Relaxed structures from a DFT study of the aqueous equilibrium [B(OH)3] + H3PO4 ⇌ [B(H2PO4)(OH)2(H2O)]; ligand, in any protonation state: phosphate

They can include metastable forms and fragments. Learned potentials proposed many of the starting structures.

A dissolved species (1 B, 4 H, 6 O and 1 P atoms, singlet), relaxed in B3LYP-D4 in a continuum of water:
12
pbc="F F F"
B 0.964 0.614 1.077
O -1.514 -1.693 -0.378
P -0.735 -0.381 -0.77
O 0.562 -0.337 0.121
O -1.61 0.796 -0.617
O -0.09 -0.612 -2.19
O 2.137 0.331 1.697
O 0.233 1.724 1.35
H 2.403 0.996 2.35
H -0.58 1.781 0.809
H -0.722 -0.682 -2.928
H -1.048 -2.538 -0.522

A dissolved species (1 B, 6 H, 7 O and 1 P atoms, singlet), relaxed in B3LYP-D4 in a continuum of water:
15
pbc="F F F"
B -0.327 1.077 0.068
O 0.288 0.005 0.881
P 0.639 -1.395 0.279
O 1.875 -1.177 -0.69
O -0.537 -2.046 -0.348
O 1.214 -2.281 1.44
O -0.604 2.259 0.769
O -1.812 0.374 -0.279
O 0.385 1.229 -1.147
H -1.088 2.107 1.594
H -1.682 -0.588 -0.478
H 0.116 2.004 -1.66
H 2.029 -1.963 1.87
H -2.254 0.774 -1.049
H 1.758 -0.38 -1.25

A dissolved species (1 B, 4 H, 6 O and 1 P atoms, singlet), relaxed in B3LYP-D4 in a continuum of water:
12
pbc="F F F"
B 1.48 0.054 0.741
O -1.386 -1.296 -1.2
P -0.831 0.076 -0.66
O 0.123 -0.265 0.547
O -0.178 0.829 -1.745
O -2.004 0.798 0.108
O 2.091 -0.387 1.869
O 2.191 0.784 -0.155
H -1.915 -1.827 -0.576
H -2.747 1.095 -0.45
H 1.514 -0.9 2.455
H 1.661 1.04 -0.934

A dissolved species (1 B, 4 H, 6 O and 1 P atoms, singlet), relaxed in B3LYP-D4 in a continuum of water:
12
pbc="F F F"
B 0.851 0.761 0.982
O -1.683 -1.612 -0.276
P -0.803 -0.419 -0.806
O 0.416 -0.318 0.194
O -1.592 0.817 -0.923
O -0.176 -0.836 -2.188
O 1.945 0.505 1.742
O 0.222 1.964 0.978
H 2.232 1.262 2.276
H -0.548 1.986 0.377
H 0.38 -1.637 -2.202
H -1.244 -2.474 -0.153

A dissolved species with 12 outer waters (1 B, 28 H, 18 O and 1 P atoms, singlet), relaxed in B3LYP-D4 in a continuum of water:
48
pbc="F F F"
B 2.853 1.911 0.069
O 0.135 -0.159 -0.972
P 0.341 1.384 -0.841
O 1.502 1.579 0.217
O 0.672 1.982 -2.164
O -0.869 2.005 -0.091
O 3.646 1.838 1.166
O 3.373 2.299 -1.129
H -0.119 -0.694 -0.103
H -1.753 2.18 -0.653
H 3.139 1.546 1.987
H 2.696 2.328 -1.831
O -4.832 0.65 -0.866
H -5.657 0.811 -1.348
H -4.498 -0.218 -1.205
O 2.34 0.951 3.29
H 2.646 0.015 3.274
H 1.372 0.913 3.097
O -1.568 1.836 -3.78
H -1.545 2.298 -4.631
H -0.69 1.985 -3.356
O -2.826 -2.662 0.677
H -2.75 -3.626 0.614
H -3.149 -2.37 -0.211
O 5.212 -0.539 1.176
H 4.813 0.355 1.115
H 6.112 -0.391 1.504
O -0.397 0.805 2.739
H -0.462 -0.034 2.225
H -0.619 1.485 2.081
O -0.462 -1.433 1.105
H -1.314 -1.93 0.973
H 0.245 -2.099 1.321
O -2.912 2.461 -1.45
H -3.631 1.798 -1.267
H -2.599 2.286 -2.369
O -3.702 -1.683 -1.731
H -4.246 -2.277 -2.27
H -2.936 -1.41 -2.31
O -1.557 -0.898 -3.146
H -1.664 0.006 -3.516
H -0.91 -0.765 -2.424
O 3.426 -1.599 2.95
H 3.873 -2.016 3.702
H 4.149 -1.292 2.343
O 1.558 -3.13 1.653
H 1.317 -3.863 2.24
H 2.25 -2.621 2.145

A dissolved species with 12 outer waters (1 B, 30 H, 19 O and 1 P atoms, singlet), relaxed in B3LYP-D4 in a continuum of water:
51
pbc="F F F"
B 1.176 -0.628 0.822
O -1.293 0.084 -2.175
P -0.868 -0.957 -1.088
O 0.183 -0.227 -0.223
O -2.065 -1.442 -0.325
O -0.166 -2.172 -1.795
O 2.456 -0.185 0.35
O 1.162 -2 1.205
O 0.758 0.239 2.056
H -0.601 0.854 -2.419
H 0.843 -2.065 -1.93
H 3.223 -0.599 0.808
H 0.291 -2.398 1.424
H -0.208 0.068 2.264
H 0.796 1.244 1.828
O -1.572 4.016 -2.179
H -1.283 4.57 -1.437
H -2.296 3.468 -1.815
O 0.209 1.991 -2.745
H 0.964 2.054 -2.106
H -0.368 2.771 -2.549
O 2.407 -1.86 -1.972
H 2.514 -1.127 -1.325
H 2.735 -2.632 -1.46
O 4.64 -1.579 1.308
H 4.246 -2.417 0.973
H 4.706 -1.698 2.268
O 2.204 2.188 -0.894
H 3.039 2.632 -1.102
H 2.441 1.32 -0.475
O 3.084 -3.554 0.143
H 2.304 -3.104 0.564
H 2.991 -4.499 0.335
O 0.706 2.72 1.391
H -0.261 2.761 1.174
H 1.187 2.71 0.532
O -1.877 -0.083 2.19
H -2.058 -0.614 1.384
H -2.378 -0.498 2.908
O -2.005 2.542 1.135
H -2.056 1.674 1.586
H -2.412 2.377 0.255
O -3.249 1.917 -1.309
H -2.596 1.288 -1.681
H -3.915 1.316 -0.905
O -1.252 -3.345 1.533
H -1.693 -2.766 0.872
H -1.727 -3.184 2.362
O -4.581 -0.266 -0.224
H -4.78 -0.188 0.721
H -3.706 -0.719 -0.259
